Relaxed point defects in CaO2Li2 (P-3m1)

Each is one defect in a periodic cell, named by the atoms that it adds and removes. Nearby atoms may have rearranged, and its site needn't be the most stable one. Unless it was free, the lattice is the bulk crystal's, which may come from another functional.

One interstitial Li atom (Ca36Li73O72, charge +1), relaxed in r2SCAN:
181
Lattice="9.9891 -5.7672 -5.4257 0 11.5344 -5.4257 9.9891 5.7672 5.4257" pbc="T T T"
Li 9.991 3.694 -8.793
Li 8.192 6.804 -8.793
Li 11.785 6.805 -8.793
Li 9.988 5.771 -8.155
Li 9.989 1.877 -7.501
Li 8.198 4.73 -7.477
Li 11.781 4.733 -7.477
Li 6.619 7.713 -7.501
Li 13.358 7.713 -7.5
Li 9.988 7.838 -7.476
O 9.989 3.926 -6.876
O 8.395 6.688 -6.877
O 11.583 6.688 -6.876
O 9.988 -1.93 -6.809
O 8.332 0.969 -6.818
O 11.645 0.97 -6.818
O 6.645 3.837 -6.816
O 13.333 3.837 -6.816
O 5.005 6.732 -6.818
O 14.972 6.732 -6.818
O 3.323 9.616 -6.81
O 6.662 9.601 -6.818
O 9.988 9.629 -6.816
O 13.315 9.601 -6.818
O 16.654 9.616 -6.809
Ca 6.659 0.001 -5.424
Ca 9.989 0 -5.424
Ca 13.319 0.001 -5.423
Ca 4.991 2.881 -5.419
Ca 8.322 2.879 -5.415
Ca 11.657 2.879 -5.415
Ca 14.988 2.882 -5.419
Ca 3.33 5.768 -5.423
Ca 6.655 5.768 -5.415
Ca 9.989 5.768 -5.355
Ca 13.324 5.768 -5.415
Ca 16.648 5.768 -5.424
Ca 4.994 8.651 -5.424
Ca 8.322 8.656 -5.414
Ca 11.656 8.656 -5.415
Ca 14.984 8.651 -5.423
Ca 6.659 11.535 -5.423
Ca 9.989 11.54 -5.419
O 9.99 -3.931 -3.968
O 8.334 -0.969 -4.029
O 11.645 -0.969 -4.03
O 6.667 1.923 -4.032
O 9.99 1.929 -4.038
O 13.312 1.923 -4.032
O 4.999 4.813 -4.032
O 8.32 4.804 -4.03
O 11.66 4.804 -4.03
O 14.981 4.813 -4.032
O 3.328 7.702 -4.029
O 6.665 7.687 -4.039
O 9.99 7.696 -4.03
O 13.314 7.687 -4.038
O 16.652 7.702 -4.029
O 1.591 10.617 -3.968
O 4.983 10.57 -4.03
O 8.321 10.568 -4.031
O 11.658 10.568 -4.032
O 14.996 10.57 -4.03
O 18.387 10.617 -3.968
Li 6.657 -1.912 -3.345
Li 9.99 -1.876 -3.345
Li 13.321 -1.913 -3.345
Li 4.994 0.96 -3.34
Li 8.323 0.961 -3.338
Li 11.655 0.961 -3.338
Li 14.984 0.96 -3.34
Li 3.328 3.846 -3.34
Li 6.655 3.843 -3.336
Li 9.989 3.834 -3.324
Li 13.324 3.842 -3.335
Li 16.65 3.846 -3.34
Li 1.672 6.722 -3.345
Li 4.994 6.728 -3.338
Li 8.314 6.734 -3.324
Li 11.664 6.735 -3.324
Li 14.984 6.728 -3.338
Li 18.307 6.722 -3.345
Li 3.369 9.59 -3.345
Li 6.66 9.614 -3.338
Li 9.99 9.618 -3.335
Li 13.318 9.614 -3.338
Li 16.609 9.59 -3.345
Li 5.004 12.494 -3.345
Li 8.323 12.497 -3.34
Li 11.655 12.497 -3.34
Li 14.974 12.493 -3.346
Li 4.995 -0.96 -2.083
Li 8.317 -0.954 -2.076
Li 11.661 -0.954 -2.076
Li 14.983 -0.96 -2.084
Li 3.334 1.925 -2.086
Li 6.661 1.922 -2.081
Li 9.989 1.918 -2.078
Li 13.317 1.922 -2.081
Li 16.644 1.925 -2.086
Li 1.666 4.806 -2.083
Li 4.995 4.808 -2.081
Li 8.32 4.804 -2.078
Li 11.658 4.804 -2.078
Li 14.983 4.808 -2.081
Li 18.312 4.806 -2.084
Li 3.332 7.68 -2.076
Li 6.655 7.692 -2.078
Li 9.989 7.694 -2.078
Li 13.323 7.692 -2.078
Li 16.646 7.68 -2.076
Li 5.004 10.576 -2.076
Li 8.323 10.572 -2.081
Li 11.656 10.572 -2.081
Li 14.974 10.576 -2.076
Li 6.66 13.456 -2.083
Li 9.989 13.452 -2.086
Li 13.318 13.455 -2.084
O 1.669 0.964 -1.392
O 4.99 0.955 -1.389
O 8.321 0.957 -1.394
O 11.655 0.957 -1.394
O 14.987 0.955 -1.389
O 18.308 0.964 -1.392
O 3.322 3.845 -1.389
O 6.657 3.844 -1.393
O 9.988 3.842 -1.391
O 13.32 3.844 -1.393
O 16.656 3.845 -1.389
O 4.989 6.729 -1.394
O 8.321 6.73 -1.392
O 11.656 6.73 -1.391
O 14.988 6.729 -1.394
O 6.656 9.616 -1.394
O 9.989 9.614 -1.393
O 13.321 9.616 -1.394
O 8.32 12.502 -1.389
O 11.657 12.502 -1.389
O 9.988 15.374 -1.392
Ca 3.334 0 -0.007
Ca 13.318 0.001 0.002
Ca 16.644 0 -0.007
Ca 1.666 2.888 -0.007
Ca 4.999 2.886 -0.003
Ca 8.323 2.882 0.002
Ca 11.655 2.882 0.002
Ca 14.979 2.887 -0.003
Ca 18.311 2.888 -0.006
Ca 6.657 5.767 0.002
Ca 9.989 5.768 0.001
Ca 13.321 5.768 0.002
Ca 8.323 8.653 0.002
Ca 11.655 8.653 0.002
Ca 9.989 11.53 -0.003
Ca 8.321 14.415 -0.006
Ca 11.657 14.414 -0.007
O 3.345 1.931 1.395
O 6.658 1.919 1.398
O 9.99 1.921 1.397
O 13.321 1.919 1.398
O 16.634 1.931 1.395
O 4.991 4.807 1.398
O 8.323 4.806 1.395
O 11.656 4.805 1.395
O 14.989 4.807 1.398
O 6.658 7.691 1.397
O 9.99 7.692 1.395
O 13.321 7.691 1.397
O 8.322 10.577 1.398
O 11.658 10.577 1.398
O 9.99 13.441 1.395
Li 6.656 3.843 2.082
Li 9.989 3.841 2.081
Li 13.323 3.843 2.081
Li 8.321 6.731 2.081
Li 11.658 6.731 2.081
Li 9.989 9.617 2.082
Li 8.314 4.8 3.327
Li 11.664 4.8 3.327
Li 9.989 7.702 3.327
Ca 9.989 5.767 5.354
